Relaxed structures: P4/mmm CoPt(001) on P2/c YTaO4(001)

4 cells of CoPt(001) on 1 of YTaO4(001), with [010] along [100]; the film is strained by +1.6% and −4.4% in the plane and +1.5% along its normal. The learned potential PET-MAD placed the film on the substrate, for up to three pairs of terminations. DFT then relaxed up to 6 Å on each side of the interface, with the rest of the substrate held and the rest of the film rigid, and the same atoms of each slab alone.

The interface (16 Co, 28 O, 16 Pt, 7 Ta and 7 Y atoms), relaxed in r2SCAN+rVV10:
74
Lattice="5.1082 0 0 0 5.4317 0 0 0 46.08" pbc="T T F"
O 0.202 2.719 6.803
O 3.307 0.319 6.974
Ta 4.409 1.507 7.851
Y 1.83 4.14 7.893
O 0.621 0.375 8.602
O 3.093 2.471 8.942
O 0.446 2.992 9.413
O 3.041 5.033 9.667
Y 1.645 1.291 10.493
Ta 4.214 3.819 10.504
O 0.248 5.043 11.311
O 2.868 3.033 11.718
O 0.135 2.419 11.929
O 2.726 0.444 12.346
Ta 3.907 1.658 13.138
Y 1.353 4.16 13.138
O 5.089 0.444 13.931
O 2.576 2.378 14.413
O 4.938 3.053 14.493
O 2.425 4.988 14.975
Y 1.053 1.271 15.767
Ta 3.607 3.774 15.767
O 4.788 4.988 16.56
O 2.275 3.053 17.043
O 4.637 2.378 17.122
O 2.124 0.444 17.604
Ta 3.306 1.658 18.397
Y 0.752 4.16 18.397
O 4.488 0.444 19.189
O 1.968 2.413 19.62
O 4.35 3.027 19.806
O 1.834 5.021 20.227
Y 0.46 1.294 21.037
Ta 2.992 3.795 21.015
O 4.161 5.033 21.808
O 1.685 2.971 22.16
O 4.092 2.432 22.577
O 1.545 0.413 22.909
Y 0.217 4.171 23.564
Ta 2.743 1.589 23.741
O 3.982 0.308 24.521
O 1.578 2.8 24.691
Co 2.781 0.224 26.143
Co 0.24 0.178 26.157
Co 0.212 2.93 26.195
Co 2.888 2.85 26.175
Pt 1.532 1.529 28.008
Pt 4.086 1.545 28.05
Pt 1.53 4.261 27.99
Pt 4.08 4.264 28.03
Co 0.245 0.176 29.917
Co 2.817 0.18 29.921
Co 0.272 2.905 29.913
Co 2.787 2.903 29.915
Pt 1.531 1.541 31.799
Pt 4.085 1.541 31.799
Pt 1.531 4.256 31.799
Pt 4.085 4.256 31.799
Co 0.254 0.183 33.683
Co 2.808 0.183 33.683
Co 0.254 2.898 33.683
Co 2.808 2.898 33.683
Pt 1.531 1.541 35.567
Pt 4.085 1.541 35.567
Pt 1.531 4.256 35.567
Pt 4.085 4.256 35.567
Co 0.254 0.183 37.451
Co 2.808 0.183 37.451
Co 0.254 2.898 37.451
Co 2.808 2.898 37.451
Pt 1.531 1.541 39.335
Pt 4.085 1.541 39.335
Pt 1.531 4.256 39.335
Pt 4.085 4.256 39.335

The strained slab of P4/mmm CoPt(001) alone (16 Co and 16 Pt atoms), relaxed in r2SCAN+rVV10:
32
Lattice="5.1082 0 0 0 5.4317 0 0 0 26.88" pbc="T T F"
Co 0.251 0.179 6.863
Co 2.805 0.179 6.863
Co 0.251 2.895 6.863
Co 2.805 2.895 6.863
Pt 1.527 1.537 8.713
Pt 4.081 1.537 8.713
Pt 1.527 4.253 8.713
Pt 4.081 4.253 8.713
Co 0.25 0.179 10.602
Co 2.804 0.179 10.602
Co 0.25 2.895 10.602
Co 2.804 2.895 10.602
Pt 1.527 1.537 12.498
Pt 4.081 1.537 12.498
Pt 1.527 4.253 12.498
Pt 4.081 4.253 12.498
Co 0.25 0.179 14.382
Co 2.804 0.179 14.382
Co 0.25 2.895 14.382
Co 2.804 2.895 14.382
Pt 1.527 1.537 16.266
Pt 4.081 1.537 16.266
Pt 1.527 4.253 16.266
Pt 4.081 4.253 16.266
Co 0.25 0.179 18.149
Co 2.804 0.179 18.149
Co 0.25 2.895 18.149
Co 2.804 2.895 18.149
Pt 1.527 1.537 20.033
Pt 4.081 1.537 20.033
Pt 1.527 4.253 20.033
Pt 4.081 4.253 20.033

The interface (16 Co, 28 O, 16 Pt, 7 Ta and 7 Y atoms), relaxed in r2SCAN+rVV10:
74
Lattice="5.1082 0 0 0 5.4317 0 0 0 46.08" pbc="T T F"
O 0.202 2.719 6.528
O 3.307 0.319 6.699
Ta 4.409 1.507 7.575
Y 1.83 4.14 7.617
O 0.621 0.375 8.326
O 3.093 2.471 8.667
O 0.446 2.992 9.137
O 3.041 5.033 9.392
Y 1.645 1.291 10.218
Ta 4.214 3.819 10.229
O 0.248 5.043 11.036
O 2.868 3.033 11.443
O 0.135 2.419 11.654
O 2.726 0.444 12.07
Ta 3.907 1.658 12.863
Y 1.353 4.16 12.863
O 5.089 0.444 13.655
O 2.576 2.378 14.138
O 4.938 3.053 14.217
O 2.425 4.988 14.699
Y 1.053 1.271 15.492
Ta 3.607 3.774 15.492
O 4.788 4.988 16.285
O 4.637 2.378 16.846
O 2.275 3.053 16.767
O 2.124 0.444 17.328
Ta 3.306 1.658 18.121
Y 0.752 4.16 18.121
O 4.488 0.444 18.914
O 1.969 2.415 19.332
O 4.349 3.042 19.535
O 1.847 5.033 19.956
Y 0.46 1.288 20.763
Ta 3.006 3.815 20.752
O 4.148 5.044 21.61
O 1.682 2.959 21.853
O 4.13 2.463 22.277
O 1.499 0.393 22.661
Ta 2.795 1.554 23.361
Y 0.252 4.163 23.456
O 3.98 0.379 24.195
O 1.927 2.877 24.34
Pt 1.705 0.328 26.426
Pt 4.259 0.368 26.433
Pt 4.3 3.083 26.392
Pt 1.744 3.046 26.501
Co 0.435 4.421 28.248
Co 0.433 1.689 28.252
Co 3.003 1.685 28.277
Co 3.002 4.426 28.259
Pt 1.718 0.336 30.193
Pt 4.273 0.343 30.167
Pt 1.719 3.052 30.158
Pt 4.274 3.061 30.189
Co 0.442 1.698 32.051
Co 2.996 1.698 32.051
Co 0.442 4.414 32.051
Co 2.996 4.414 32.051
Pt 1.719 0.34 33.935
Pt 4.273 0.34 33.935
Pt 1.719 3.056 33.935
Pt 4.273 3.056 33.935
Co 0.442 1.698 35.819
Co 2.996 1.698 35.819
Co 0.442 4.414 35.819
Co 2.996 4.414 35.819
Pt 1.719 0.34 37.703
Pt 4.273 0.34 37.703
Pt 1.719 3.056 37.703
Pt 4.273 3.056 37.703
Co 0.442 1.698 39.587
Co 2.996 1.698 39.587
Co 0.442 4.414 39.587
Co 2.996 4.414 39.587

The strained slab of P4/mmm CoPt(001) alone (16 Co and 16 Pt atoms), relaxed in r2SCAN+rVV10:
32
Lattice="5.1082 0 0 0 5.4317 0 0 0 26.88" pbc="T T F"
Pt 1.716 0.337 6.89
Pt 4.271 0.337 6.89
Pt 1.716 3.053 6.89
Pt 4.271 3.053 6.89
Co 0.439 1.695 8.694
Co 2.994 1.695 8.694
Co 0.439 4.411 8.694
Co 2.994 4.411 8.694
Pt 1.716 0.337 10.628
Pt 4.271 0.337 10.628
Pt 1.716 3.053 10.628
Pt 4.271 3.053 10.628
Co 0.44 1.695 12.498
Co 2.994 1.695 12.498
Co 0.44 4.411 12.498
Co 2.994 4.411 12.498
Pt 1.716 0.337 14.382
Pt 4.271 0.337 14.382
Pt 1.716 3.053 14.382
Pt 4.271 3.053 14.382
Co 0.44 1.695 16.266
Co 2.994 1.695 16.266
Co 0.44 4.411 16.266
Co 2.994 4.411 16.266
Pt 1.716 0.337 18.149
Pt 4.271 0.337 18.149
Pt 1.716 3.053 18.149
Pt 4.271 3.053 18.149
Co 0.44 1.695 20.033
Co 2.994 1.695 20.033
Co 0.44 4.411 20.033
Co 2.994 4.411 20.033
